Relaxed point defects in BaSr2Sc2O5Cu2Se2 (I4/mmm)

Each is one defect in a periodic cell, named by the atoms that it adds and removes. Nearby atoms may have rearranged, and its site needn't be the most stable one. Unless it was free, the lattice is the bulk crystal's, which may come from another functional.

Ba in place of one O atom (Ba10Cu18O44Sc18Se18Sr18, charge +4), loosely relaxed in r2SCAN:
126
Lattice="12.3779 0 0 0 12.3779 0 6.1889 6.1889 13.3715" pbc="T T T"
O 4.038 0.001 0.001
O 8.535 0.001 0.001
Ba 6.161 2.039 0
Ba 2.228 2.223 0
Ba 9.986 2.503 0
O 4.14 4.115 0.002
O 12.37 4.102 -0.001
O 8.145 4.257 0
Ba 2.027 6.192 -0.001
Ba 6.125 6.192 0
Ba 10.361 6.191 0.002
O 8.146 8.126 -0.001
O 4.14 8.266 0
O 12.37 8.278 0
Ba 9.993 9.877 0.001
Ba 2.224 10.156 0.001
Ba 6.161 10.34 0
Sc 12.381 4.104 2.005
Sc 4.14 4.151 2.03
Sc 4.14 8.23 2.029
Sc 12.381 8.276 2.005
Sc 4.12 12.378 2.01
Sc 8.312 12.38 1.989
Sc 8.173 4.198 2.063
Sc 8.174 8.186 2.061
O 12.38 1.962 2.162
O 8.257 2.09 2.227
O 10.292 4.137 2.233
O 12.386 6.19 2.215
O 10.292 8.243 2.236
O 8.259 10.294 2.227
O 12.379 10.418 2.163
O 6.219 12.38 2.155
O 4.132 2.067 2.273
O 2.062 4.104 2.271
O 6.165 4.142 2.349
O 4.112 6.191 2.294
O 2.062 8.277 2.272
O 4.131 10.314 2.275
O 2.036 12.379 2.333
O 10.415 12.382 2.291
O 8.218 6.192 2.408
O 6.165 8.24 2.351
Sc 12.453 12.378 2.803
Sr 2.173 2.148 3.843
Sr 6.195 2.053 3.759
Sr 10.236 2.144 3.795
Sr 2.053 6.191 3.763
Sr 10.327 6.19 3.768
Sr 2.173 10.233 3.846
Sr 10.237 10.239 3.794
Sr 6.195 10.331 3.758
Sr 6.148 6.19 3.889
Se 12.384 4.143 5.167
Se 12.377 8.235 5.174
Se 4.183 12.377 5.213
Se 8.228 12.377 5.174
Se 4.116 4.126 5.295
Se 8.249 4.117 5.279
Se 4.114 8.253 5.304
Se 8.247 8.257 5.275
Se 12.399 12.381 5.405
Cu 6.187 3.948 6.648
Cu 8.417 6.188 6.645
Cu 10.386 4.188 6.66
Cu 14.378 4.181 6.698
Cu 3.95 6.187 6.665
Cu 12.403 6.186 6.671
Cu 10.373 8.196 6.663
Cu 14.367 8.184 6.705
Cu 6.187 8.422 6.651
Cu 12.376 10.146 6.72
Cu 4.187 10.372 6.709
Cu 8.182 10.375 6.669
Cu 6.22 12.374 6.705
Cu 10.152 12.378 6.704
Cu 14.617 12.375 6.728
Cu 4.178 14.388 6.701
Cu 8.175 14.375 6.674
Cu 12.376 14.618 6.721
Se 6.201 6.187 7.963
Se 10.306 10.314 8.071
Se 14.435 10.308 8.095
Se 10.305 14.444 8.067
Se 14.436 14.446 8.095
Se 10.364 6.192 8.158
Se 14.412 6.185 8.2
Se 6.191 10.329 8.2
Se 6.184 14.423 8.199
Sr 8.359 8.336 9.529
Sr 12.337 12.378 9.482
Sr 8.359 16.42 9.526
Sr 12.38 8.237 9.615
Sr 16.423 8.328 9.577
Sr 8.238 12.377 9.609
Sr 16.513 12.377 9.602
Sr 16.423 16.425 9.574
Sr 12.381 16.516 9.613
Sc 6.263 6.189 10.566
O 8.223 6.189 11.036
O 12.35 10.33 11.022
O 14.404 12.377 10.965
O 12.35 14.427 11.022
O 16.599 6.187 11.08
O 10.316 8.255 11.1
O 14.443 8.275 11.145
O 8.248 10.293 11.1
O 16.477 10.325 11.137
O 10.297 12.378 11.076
O 16.478 14.432 11.135
O 8.249 14.465 11.099
O 10.316 16.501 11.099
O 14.443 16.479 11.143
O 12.404 6.188 11.217
O 6.185 8.149 11.211
O 6.191 12.378 11.156
O 6.186 16.606 11.205
Sc 10.326 10.339 11.346
Sc 14.358 10.383 11.309
Sc 10.326 14.418 11.344
Sc 14.358 14.372 11.308
Sc 10.306 6.19 11.364
Sc 14.497 6.188 11.385
Sc 6.19 10.292 11.365
Sc 6.191 14.463 11.366
Ba 18.059 6.189 13.37

Ba in place of one O atom (Ba10Cu18O44Sc18Se18Sr18, charge +3, atomic moments summing to 0.8 μB), loosely relaxed in r2SCAN:
126
Lattice="12.3779 0 0 0 12.3779 0 6.1889 6.1889 13.3715" pbc="T T T"
O 4.059 -0.001 0.001
Ba 12.363 0.011 0.002
Ba 6.18 2.033 0
Ba 2.312 2.326 0.002
Ba 10.051 2.326 -0.001
O 12.374 4.089 0.001
O 4.178 4.183 0.001
O 8.184 4.184 0
Ba 2.026 6.19 0
Ba 6.183 6.188 0
Ba 10.337 6.19 0.001
O 4.18 8.193 -0.001
O 8.183 8.193 -0.001
O 12.372 8.29 -0.001
Ba 2.318 10.048 -0.001
Ba 6.181 10.344 -0.001
Sc 12.373 4.105 2.009
Sc 4.161 4.169 2.042
Sc 8.199 4.169 2.043
Sc 4.162 8.207 2.041
Sc 8.199 8.207 2.042
Sc 12.372 8.273 2.008
Sc 4.096 12.377 2.007
Sc 8.269 12.378 2.005
O 8.244 2.078 2.248
O 10.293 4.127 2.249
O 12.372 6.19 2.24
O 2.071 8.251 2.25
O 10.294 8.251 2.246
O 8.243 10.3 2.247
O 6.182 12.377 2.228
O 12.375 2.008 2.265
O 4.123 2.078 2.251
O 2.072 4.128 2.253
O 6.18 4.139 2.347
O 4.131 6.189 2.348
O 8.232 6.188 2.346
O 6.18 8.237 2.346
O 4.123 10.299 2.251
O 12.375 10.373 2.261
O 2.006 12.377 2.288
O 10.359 12.377 2.29
Sc 12.374 12.377 2.793
Sr 2.142 2.143 3.815
Sr 6.182 2.052 3.769
Sr 10.225 2.143 3.813
Sr 2.047 6.19 3.775
Sr 10.318 6.19 3.772
Sr 2.142 10.235 3.816
Sr 10.226 10.235 3.81
Sr 6.183 10.325 3.772
Sr 6.179 6.19 3.887
Se 12.371 4.156 5.198
Se 12.371 8.23 5.201
Se 4.161 12.374 5.204
Se 8.225 12.374 5.2
Se 4.115 4.121 5.275
Se 8.249 4.126 5.259
Se 4.104 8.255 5.283
Se 8.255 8.255 5.266
Se 12.378 12.389 5.429
Cu 6.193 3.952 6.662
Cu 10.333 4.166 6.672
Cu 14.401 4.151 6.696
Cu 3.944 6.189 6.668
Cu 8.397 6.192 6.659
Cu 12.374 6.188 6.688
Cu 10.342 8.225 6.686
Cu 14.365 8.226 6.714
Cu 6.193 8.408 6.662
Cu 12.378 10.164 6.708
Cu 4.146 10.341 6.695
Cu 8.22 10.343 6.678
Cu 6.194 12.375 6.682
Cu 10.156 12.374 6.706
Cu 14.613 12.379 6.703
Cu 4.152 14.416 6.688
Cu 8.183 14.41 6.667
Cu 12.377 14.623 6.71
Se 6.177 6.182 7.941
Se 10.306 10.308 8.105
Se 14.438 10.32 8.11
Se 10.294 14.45 8.089
Se 14.437 14.442 8.104
Se 10.335 6.189 8.165
Se 14.402 6.186 8.174
Se 6.189 10.336 8.167
Se 6.184 14.412 8.175
Sr 12.367 12.38 9.484
Sr 12.367 8.241 9.602
Sr 8.33 8.331 9.56
Sr 16.409 8.333 9.556
Sr 8.234 12.378 9.596
Sr 16.506 12.378 9.6
Sr 8.326 16.426 9.557
Sr 16.413 16.424 9.558
Sr 12.366 16.515 9.599
Sc 6.178 6.193 10.579
O 12.369 10.33 11.026
O 10.317 12.379 11.025
O 14.418 12.379 11.025
O 12.369 14.429 11.023
O 8.191 6.19 11.088
O 12.368 6.189 11.142
O 16.544 6.19 11.077
O 6.18 8.197 11.108
O 10.309 8.267 11.125
O 14.429 8.268 11.122
O 8.259 10.317 11.124
O 16.481 10.317 11.124
O 6.181 12.378 11.133
O 8.258 14.44 11.12
O 16.481 14.44 11.121
O 10.308 16.489 11.12
O 14.428 16.489 11.12
O 6.18 16.562 11.113
Sc 10.351 10.361 11.33
Sc 14.387 10.361 11.329
Sc 10.35 14.399 11.328
Sc 14.388 14.398 11.328
Sc 10.281 6.188 11.365
Sc 14.454 6.189 11.362
Sc 6.182 10.295 11.364
Sc 6.181 14.463 11.363
O 14.492 6.189 13.37
Ba 16.233 16.237 13.368

Ba in place of one Se atom (Ba10Cu18O45Sc18Se17Sr18, charge +2), loosely relaxed in r2SCAN:
126
Lattice="12.3779 0 0 0 12.3779 0 6.1889 6.1889 13.3715" pbc="T T T"
O 12.335 4.065 0.035
O 12.337 8.307 0.032
O 0.076 12.381 0.027
O 4.005 12.371 0.018
O 8.269 12.376 0.002
Ba 10.301 6.186 0.052
Sc 4.186 4.176 1.922
Sc 4.183 8.202 1.925
Sc 8.249 4.126 1.994
Sc 12.354 4.116 2.032
Sc 8.248 8.25 1.992
Sc 12.355 8.259 2.029
Sc 4.103 12.375 2.023
Sc 8.25 12.377 2.008
Sc 12.403 12.378 1.996
O 4.138 2.089 2.177
O 2.083 4.195 2.193
O 2.082 8.186 2.197
O 4.132 10.288 2.191
O 6.169 12.374 2.219
O 8.25 2.056 2.277
O 6.206 4.131 2.278
O 10.312 4.113 2.293
O 4.165 6.189 2.284
O 8.277 6.189 2.259
O 12.352 6.188 2.311
O 6.204 8.246 2.272
O 10.312 8.264 2.287
O 8.249 10.32 2.272
O 10.355 12.377 2.334
O 12.426 2.038 2.474
O 12.424 10.338 2.456
O 2.032 12.377 2.664
Sr 2.239 2.326 3.637
Sr 6.217 2.077 3.749
Sr 2.083 6.192 3.743
Sr 2.222 10.056 3.655
Sr 10.247 2.074 3.793
Sr 6.223 6.191 3.77
Sr 10.302 6.194 3.794
Sr 6.216 10.301 3.754
Sr 10.252 10.306 3.791
Se 4.277 12.397 5.048
Se 4.181 4.174 5.214
Se 4.184 8.203 5.208
Se 8.249 4.129 5.251
Se 12.412 4.103 5.277
Se 8.245 8.257 5.251
Se 12.403 8.274 5.291
Se 8.225 12.379 5.284
Ba 13.363 12.395 5.41
Cu 11.787 10.193 6.598
Cu 10.539 12.399 6.625
Cu 6.232 4.141 6.723
Cu 10.255 4.245 6.699
Cu 14.511 4.165 6.673
Cu 4.056 6.187 6.7
Cu 8.214 6.196 6.686
Cu 12.291 6.19 6.666
Cu 6.237 8.232 6.725
Cu 10.234 8.159 6.717
Cu 14.517 8.192 6.66
Cu 8.133 10.347 6.686
Cu 6.062 12.377 6.727
Cu 8.109 14.419 6.665
Cu 4.151 14.639 6.728
Cu 11.858 14.624 6.663
Cu 4.185 10.071 6.761
Cu 15.659 12.343 7.134
Se 14.388 10.381 7.97
Se 14.378 14.361 7.97
Se 6.143 6.186 8.129
Se 14.397 6.186 8.128
Se 10.29 6.191 8.173
Se 6.146 10.318 8.175
Se 10.111 10.279 8.243
Se 6.133 14.439 8.166
Se 10.113 14.47 8.218
Sr 12.341 12.371 9.533
Sr 8.2 8.231 9.598
Sr 12.35 8.241 9.583
Sr 16.478 8.241 9.604
Sr 8.19 12.375 9.613
Sr 8.199 16.521 9.596
Sr 12.349 16.514 9.592
Sr 16.476 16.511 9.603
Sr 16.531 12.376 9.788
O 12.369 10.314 11.009
O 10.287 12.377 11.03
O 12.368 14.437 11.009
O 8.225 6.187 11.069
O 12.353 6.188 11.125
O 16.489 6.189 11.123
O 6.159 8.243 11.104
O 10.29 8.244 11.109
O 14.416 8.248 11.052
O 8.218 10.299 11.139
O 16.479 10.291 11.112
O 14.415 12.376 11.096
O 8.219 14.451 11.129
O 16.479 14.461 11.111
O 6.159 16.51 11.103
O 10.288 16.505 11.099
O 14.416 16.504 11.053
O 6.176 12.377 11.19
Sc 10.307 10.323 11.297
Sc 10.307 14.428 11.3
Sc 6.175 6.187 11.373
Sc 10.283 6.185 11.364
Sc 14.422 6.187 11.358
Sc 6.166 10.294 11.397
Sc 14.412 10.307 11.356
Sc 14.412 14.446 11.355
Sc 6.166 14.462 11.393
Ba 8.289 8.306 13.279
O 10.363 10.363 13.311
Ba 8.235 12.375 13.347
Ba 12.399 12.376 13.286
O 10.357 14.394 13.313
Ba 8.285 16.447 13.276
Ba 12.354 8.229 13.357
Ba 16.463 8.257 13.359
O 14.418 10.293 13.361
O 14.421 14.46 13.359
Ba 12.356 16.519 13.357
Ba 16.465 16.499 13.351

Ba in place of one Se atom (Ba10Cu18O45Sc18Se17Sr18, charge +4), relaxed in r2SCAN:
126
Lattice="12.3779 0 0 0 12.3779 0 6.1889 6.1889 13.3715" pbc="T T T"
Ba 6.19 2.04 0.02
O 12.377 4.038 0.013
Ba 2.04 6.188 0.017
Ba 6.189 6.187 0
Ba 10.337 6.187 0.012
O 12.377 8.337 0.013
Ba 6.19 10.338 0.014
O 4.038 12.377 0.015
O 8.34 12.377 0.013
O 12.378 12.378 0.029
Sc 4.146 4.144 1.967
Sc 8.234 4.145 1.963
Sc 12.379 4.109 2.013
Sc 4.146 8.234 1.966
Sc 8.235 8.233 1.964
Sc 12.379 8.267 2.013
Sc 4.111 12.377 2.016
Sc 8.269 12.377 2.013
Sc 12.38 12.378 2.01
O 4.136 2.071 2.241
O 8.248 2.072 2.236
O 2.072 4.133 2.24
O 10.307 4.135 2.238
O 12.379 6.188 2.226
O 2.073 8.245 2.238
O 10.307 8.244 2.234
O 4.136 10.306 2.241
O 8.248 10.306 2.235
O 6.19 12.375 2.226
O 6.19 4.136 2.265
O 4.138 6.189 2.263
O 8.244 6.189 2.262
O 6.19 8.242 2.261
O 12.378 2.03 2.506
O 12.378 10.347 2.505
O 2.031 12.376 2.51
O 10.35 12.376 2.508
Sr 6.19 2.098 3.719
Sr 2.183 2.18 3.718
Sr 10.198 2.182 3.716
Sr 2.1 6.189 3.72
Sr 10.279 6.191 3.72
Sr 2.183 10.196 3.719
Sr 10.197 10.193 3.716
Sr 6.192 10.277 3.721
Sr 6.191 6.191 3.767
Se 12.379 4.224 5.098
Se 12.376 8.148 5.088
Se 4.233 12.376 5.109
Se 8.153 12.376 5.086
Se 4.142 4.141 5.234
Se 8.24 4.141 5.23
Se 4.142 8.238 5.231
Se 8.239 8.239 5.229
Ba 12.356 12.37 5.979
Cu 10.248 4.299 6.643
Cu 14.514 4.292 6.65
Cu 10.245 8.092 6.644
Cu 14.514 8.086 6.644
Cu 4.298 10.247 6.644
Cu 8.094 10.243 6.647
Cu 4.294 14.509 6.647
Cu 8.085 14.514 6.646
Cu 6.193 4.15 6.687
Cu 4.151 6.192 6.688
Cu 8.224 6.191 6.684
Cu 12.374 6.194 6.693
Cu 6.192 8.223 6.685
Cu 6.218 12.373 6.712
Cu 12.389 9.494 6.937
Cu 9.49 12.391 6.941
Cu 15.231 12.383 6.937
Cu 12.383 15.247 6.944
Se 10.374 10.375 7.964
Se 14.392 10.365 7.972
Se 10.364 14.395 7.975
Se 14.389 14.391 7.974
Se 6.189 6.187 8.123
Se 10.326 6.193 8.158
Se 14.421 6.191 8.16
Se 6.193 10.325 8.16
Se 6.189 14.425 8.162
Sr 8.24 8.239 9.585
Sr 16.513 8.238 9.584
Sr 8.239 16.514 9.587
Sr 16.513 16.514 9.586
Sr 12.375 8.197 9.7
Sr 8.199 12.375 9.704
Sr 12.373 12.374 9.702
Sr 16.554 12.374 9.699
Sr 12.374 16.556 9.702
O 12.376 10.302 11.05
O 14.447 12.376 11.046
O 12.376 14.449 11.048
O 8.242 6.189 11.076
O 16.511 6.189 11.075
O 6.187 8.242 11.074
O 14.451 8.25 11.068
O 10.298 8.25 11.071
O 8.25 10.298 11.071
O 16.502 10.298 11.065
O 10.302 12.376 11.053
O 8.249 14.453 11.071
O 16.502 14.453 11.067
O 6.187 16.511 11.077
O 10.298 16.503 11.068
O 14.452 16.502 11.068
O 12.377 6.189 11.185
O 6.186 12.376 11.183
Sc 6.188 6.188 11.367
Sc 10.285 6.187 11.38
Sc 14.469 6.187 11.379
Sc 6.186 10.285 11.378
Sc 10.315 10.315 11.36
Sc 14.438 10.315 11.356
Sc 10.314 14.439 11.358
Sc 14.438 14.438 11.356
Sc 6.186 14.468 11.379
Ba 8.275 8.275 13.326
Ba 16.479 8.276 13.322
O 10.325 10.324 13.347
O 14.43 10.326 13.343
O 10.326 14.431 13.346
O 14.429 14.428 13.344
Ba 8.274 16.48 13.324
Ba 16.48 16.479 13.32

Ba in place of one Se atom (Ba10Cu18O45Sc18Se17Sr18, charge -2), loosely relaxed in r2SCAN:
126
Lattice="12.3779 0 0 0 12.3779 0 6.1889 6.1889 13.3715" pbc="T T T"
O 4.126 4.148 0.002
O 8.214 4.135 0.016
O 12.373 4.085 0.001
O 4.083 12.376 0.005
O 8.253 12.377 0.013
Sc 12.344 12.384 1.809
Sc 12.342 4.143 1.994
Sc 4.114 4.153 1.996
Sc 8.179 4.166 1.984
Sc 4.118 8.227 1.986
Sc 8.164 8.204 1.963
Sc 12.341 8.237 1.976
Sc 4.114 12.382 2.009
Sc 8.235 12.381 2.008
O 4.116 2.072 2.248
O 2.029 4.172 2.237
O 10.262 4.173 2.226
O 12.344 6.191 2.239
O 2.032 8.208 2.222
O 10.253 8.201 2.184
O 4.12 10.31 2.249
O 8.175 10.291 2.234
O 8.202 2.085 2.257
O 6.148 4.14 2.302
O 4.097 6.191 2.319
O 8.177 6.189 2.312
O 6.144 8.233 2.308
O 12.307 10.335 2.299
O 1.992 12.378 2.328
O 6.17 12.384 2.255
O 10.302 12.369 2.256
O 12.302 2.039 2.354
Sr 10.098 10.095 3.647
Sr 2.086 10.218 3.628
Sr 2.083 2.164 3.659
Sr 10.139 2.271 3.695
Sr 6.164 2.065 3.812
Sr 2.012 6.197 3.819
Sr 6.134 6.189 3.828
Sr 10.272 6.198 3.77
Sr 6.156 10.316 3.817
Ba 11.925 12.296 4.679
Se 12.248 4.176 5.224
Se 12.225 8.325 5.171
Se 8.546 12.385 5.213
Se 4.093 4.128 5.294
Se 8.183 4.145 5.264
Se 8.181 8.237 5.261
Se 4.091 8.266 5.297
Se 4.586 12.389 5.403
Cu 14.619 12.386 5.836
Cu 3.226 10.294 6.342
Cu 3.346 14.424 6.381
Cu 12.337 6.285 6.637
Cu 14.191 3.979 6.67
Cu 6.129 4.057 6.728
Cu 10.248 4.134 6.702
Cu 4.159 6.201 6.693
Cu 8.314 6.195 6.702
Cu 10.254 8.247 6.703
Cu 6.129 8.275 6.744
Cu 14.118 8.33 6.719
Cu 8.31 10.354 6.718
Cu 6.622 12.372 6.74
Cu 13.125 13.919 6.734
Cu 8.244 14.436 6.738
Cu 13.144 10.892 6.823
Cu 11.156 12.396 7.315
Se 6.221 6.175 8.126
Se 14.422 6.182 8.062
Se 10.325 6.196 8.156
Se 6.259 10.301 8.17
Se 10.268 10.25 8.241
Se 6.232 14.438 8.19
Se 10.248 14.51 8.225
Se 14.537 14.552 8.546
Se 14.54 10.169 8.582
Sr 16.531 12.365 9.517
Sr 16.537 8.228 9.564
Sr 8.261 8.277 9.563
Sr 12.373 8.258 9.607
Sr 8.292 12.371 9.576
Sr 8.257 16.477 9.561
Sr 12.376 16.496 9.581
Sr 16.525 16.514 9.564
Sr 12.504 12.371 9.695
O 8.261 6.186 11.056
O 12.372 6.185 11.087
O 16.503 6.186 11.053
O 6.209 8.249 11.063
O 10.307 8.245 11.144
O 6.192 12.371 11.086
O 10.338 12.375 11.104
O 12.38 14.458 11.148
O 6.205 16.503 11.072
O 10.307 16.508 11.131
O 14.452 8.224 11.228
O 8.26 10.31 11.19
O 12.381 10.296 11.179
O 16.531 10.288 11.186
O 14.492 12.374 11.219
O 8.26 14.441 11.181
O 16.527 14.457 11.174
O 14.451 16.525 11.207
Sc 6.199 6.189 11.252
Sc 6.199 10.314 11.342
Sc 10.321 10.32 11.341
Sc 6.198 14.433 11.328
Sc 10.323 14.433 11.332
Sc 14.456 14.452 11.342
Sc 10.31 6.187 11.357
Sc 14.434 6.187 11.371
Sc 14.462 10.294 11.355
O 6.197 6.198 13.25
Ba 8.281 8.292 13.269
Ba 16.461 8.285 13.289
Ba 8.238 12.378 13.345
Ba 12.362 12.373 13.312
Ba 16.486 12.38 13.31
Ba 8.271 16.459 13.26
Ba 16.469 16.466 13.276
Ba 12.371 8.259 13.361
O 10.322 14.421 13.364
O 14.382 14.429 13.37
O 6.186 14.467 13.357
Ba 12.371 16.498 13.357

Ba in place of one Se atom (Ba10Cu18O45Sc18Se17Sr18, charge -4), loosely relaxed in r2SCAN:
126
Lattice="12.3779 0 0 0 12.3779 0 6.1889 6.1889 13.3715" pbc="T T T"
O 12.36 4.081 0.014
O 4.106 4.197 0.041
O 0.016 8.28 0.005
O 4.097 8.282 0.005
O 4.064 12.251 -0.001
O 8.139 2.209 1.91
Sc 8.121 4.294 1.854
Sc 12.338 12.419 1.905
Sc 4.095 4.197 2.009
Sc 12.345 4.166 2.002
Sc 4.101 8.283 2.022
Sc 8.198 8.27 1.977
Sc 12.337 8.262 2.006
Sc 4.113 12.381 1.983
Sc 8.219 12.42 1.986
O 10.229 4.309 2.077
O 6.149 12.406 2.124
O 4.102 2.098 2.231
O 12.362 6.214 2.217
O 8.226 10.335 2.176
O 10.315 12.459 2.22
O 2.024 4.172 2.253
O 6.126 4.235 2.279
O 4.067 6.241 2.323
O 8.164 6.269 2.328
O 2.02 8.267 2.267
O 6.148 8.306 2.291
O 10.271 8.262 2.253
O 4.108 10.344 2.318
O 12.292 10.369 2.295
O 2.019 12.449 2.268
O 12.294 2.085 2.392
Sr 9.935 2.439 3.433
Sr 1.995 10.347 3.639
Sr 2.105 2.151 3.716
Sr 6.154 2.175 3.707
Sr 2 6.235 3.83
Sr 10.236 6.223 3.759
Sr 6.145 6.261 3.82
Sr 10.215 10.273 3.778
Sr 6.203 10.368 3.803
Se 8.258 12.699 4.672
Se 12.279 4.052 5.133
Ba 11.528 13.173 5.112
Se 4.05 4.192 5.26
Se 8.17 4.226 5.276
Se 12.197 8.016 5.264
Se 4.083 8.308 5.308
Se 8.172 8.351 5.296
Se 4.66 12.456 5.399
Cu 14.811 12.703 5.956
Cu 3.384 10.512 6.295
Cu 14.023 8.902 6.407
Cu 13.141 11.197 6.452
Cu 10.261 4.106 6.646
Cu 14.226 3.946 6.691
Cu 6.097 4.012 6.692
Cu 12.379 5.945 6.712
Cu 4.158 6.254 6.72
Cu 8.32 6.29 6.681
Cu 6.128 8.228 6.737
Cu 10.192 8.337 6.733
Cu 10.809 10.89 6.725
Cu 4.09 14.551 6.733
Cu 6.746 12.359 6.839
Cu 8.351 10.415 6.996
Cu 9.15 12.687 6.95
Cu 13.177 13.854 7.137
Se 10.436 14.449 8.025
Se 6.215 6.128 8.141
Se 14.452 6.123 8.119
Se 10.315 6.15 8.17
Se 6.21 14.423 8.192
Se 6.184 10.18 8.286
Se 14.465 10.245 8.436
Se 14.719 14.664 8.55
Se 10.256 9.897 8.715
Sr 16.487 8.228 9.55
Sr 12.323 12.278 9.523
Sr 16.535 12.344 9.513
Sr 8.275 16.426 9.504
Sr 12.447 8.168 9.582
Sr 12.383 16.458 9.588
Sr 16.584 16.552 9.632
Sr 8.167 8.161 9.652
Sr 8.257 12.284 9.672
O 14.442 12.391 11.037
O 8.24 6.119 11.084
O 12.364 6.153 11.096
O 16.505 6.18 11.084
O 6.159 8.211 11.146
O 6.165 12.357 11.137
O 10.312 12.356 11.147
O 8.257 14.423 11.113
O 12.366 14.419 11.123
O 6.212 16.486 11.122
O 10.302 16.461 11.063
O 14.445 8.236 11.183
O 12.356 10.274 11.199
O 16.494 10.295 11.17
O 16.522 14.443 11.227
O 14.435 16.504 11.233
Sc 6.187 6.162 11.331
Sc 14.435 6.162 11.348
O 8.22 10.271 11.28
Sc 14.414 10.344 11.274
Sc 6.184 14.428 11.344
Sc 10.315 14.42 11.346
Sc 14.445 14.431 11.328
Sc 10.298 6.142 11.36
O 10.267 8.175 11.38
Sc 6.169 10.282 11.355
Sc 10.3 10.255 11.381
Ba 16.423 8.282 13.226
O 6.187 6.196 13.327
O 14.462 6.179 13.332
Ba 8.271 8.282 13.338
Ba 12.368 8.254 13.307
O 14.36 10.525 13.282
Ba 12.319 12.415 13.254
Ba 16.501 12.389 13.292
Ba 8.24 16.472 13.286
Ba 8.222 12.369 13.369
O 14.395 14.394 13.367
Ba 12.392 16.517 13.361
Ba 16.443 16.485 13.356

Ba in place of one Se atom (Ba10Cu18O45Sc18Se17Sr18, charge +3, atomic moments summing to 0.5 μB), relaxed in r2SCAN:
126
Lattice="12.3779 0 0 0 12.3779 0 6.1889 6.1889 13.3715" pbc="T T T"
O 0.037 0.037 0.024
O 8.303 0.009 0.016
O 12.347 4.029 0.01
Ba 10.329 6.191 0.037
O 0.009 8.305 0.017
Ba 6.193 10.329 0.042
O 4.029 12.347 0.01
Sc 4.184 4.184 1.907
Sc 8.24 4.146 1.974
Sc 12.368 4.109 2.009
Sc 4.146 8.24 1.976
Sc 8.248 8.25 1.995
Sc 12.377 8.261 2.022
Sc 4.108 12.369 2.01
Sc 8.259 12.376 2.021
Sc 12.389 12.389 1.997
O 4.168 2.093 2.142
O 2.092 4.169 2.143
O 10.308 4.117 2.249
O 12.369 6.179 2.24
O 4.116 10.31 2.25
O 6.177 12.37 2.241
O 8.236 2.071 2.267
O 6.202 4.152 2.275
O 4.152 6.203 2.274
O 8.265 6.195 2.263
O 2.071 8.236 2.266
O 10.318 8.249 2.265
O 6.194 8.263 2.262
O 8.251 10.319 2.266
O 12.394 10.346 2.412
O 10.345 12.393 2.411
O 12.399 2.03 2.554
O 2.029 12.399 2.558
Sr 2.277 2.28 3.597
Sr 6.198 2.094 3.728
Sr 10.178 2.133 3.749
Sr 2.092 6.2 3.728
Sr 2.133 10.174 3.75
Sr 6.207 6.207 3.766
Sr 10.307 6.198 3.763
Sr 6.195 10.307 3.761
Sr 10.261 10.26 3.768
Se 12.456 4.145 5.02
Se 4.139 12.459 5.027
Se 4.16 4.16 5.228
Se 8.225 4.161 5.208
Se 4.161 8.222 5.21
Se 8.247 8.248 5.25
Se 12.392 8.158 5.281
Se 8.158 12.391 5.281
Ba 12.885 12.879 5.643
Cu 11.949 10.1 6.623
Cu 10.1 11.951 6.622
Cu 6.201 4.14 6.694
Cu 14.558 4.218 6.722
Cu 12.345 5.852 6.742
Cu 4.141 6.198 6.696
Cu 8.218 6.202 6.695
Cu 10.276 8.051 6.676
Cu 14.512 8.138 6.664
Cu 6.204 8.217 6.697
Cu 8.049 10.274 6.676
Cu 4.21 14.533 6.7
Cu 8.149 14.51 6.657
Cu 10.084 4.164 6.759
Cu 4.151 10.032 6.815
Cu 5.848 12.327 6.751
Cu 12.324 15.444 7.041
Cu 15.448 12.287 7.052
Se 14.254 10.397 7.88
Se 10.408 14.268 7.867
Se 6.177 6.177 8.133
Se 6.197 14.425 8.14
Se 14.437 14.434 8.06
Se 10.324 6.125 8.163
Se 14.423 6.199 8.15
Se 10.171 10.174 8.217
Se 6.127 10.321 8.172
Sr 8.21 8.209 9.592
Sr 12.368 8.219 9.601
Sr 16.491 8.229 9.605
Sr 8.222 12.372 9.6
Sr 12.366 12.37 9.61
Sr 8.235 16.492 9.597
Sr 16.513 16.513 9.615
Sr 16.545 12.382 9.748
Sr 12.379 16.545 9.743
O 12.379 10.305 11.012
O 10.303 12.381 11.014
O 8.251 14.439 11.05
O 8.239 6.175 11.07
O 16.506 6.189 11.106
O 6.174 8.238 11.072
O 10.296 8.235 11.099
O 14.436 8.251 11.051
O 8.234 10.298 11.097
O 16.486 10.295 11.073
O 14.431 12.378 11.067
O 12.377 14.433 11.07
O 16.507 14.454 11.105
O 6.189 16.506 11.101
O 10.295 16.487 11.075
O 14.45 16.506 11.104
O 12.37 6.196 11.167
O 6.196 12.372 11.166
Sc 10.317 10.318 11.299
Sc 6.187 6.185 11.372
Sc 10.287 6.178 11.373
Sc 14.453 6.193 11.382
Sc 6.177 10.289 11.374
Sc 14.424 10.313 11.357
Sc 10.312 14.424 11.356
Sc 14.44 14.441 11.37
Sc 6.194 14.455 11.383
Ba 8.298 8.3 13.264
Ba 16.471 8.269 13.337
O 14.419 10.312 13.349
O 10.371 10.374 13.299
Ba 12.397 12.395 13.336
O 10.311 14.42 13.35
Ba 8.267 16.473 13.334
Ba 12.361 8.232 13.358
Ba 8.228 12.36 13.355
O 14.442 14.441 13.365
Ba 16.485 16.486 13.352
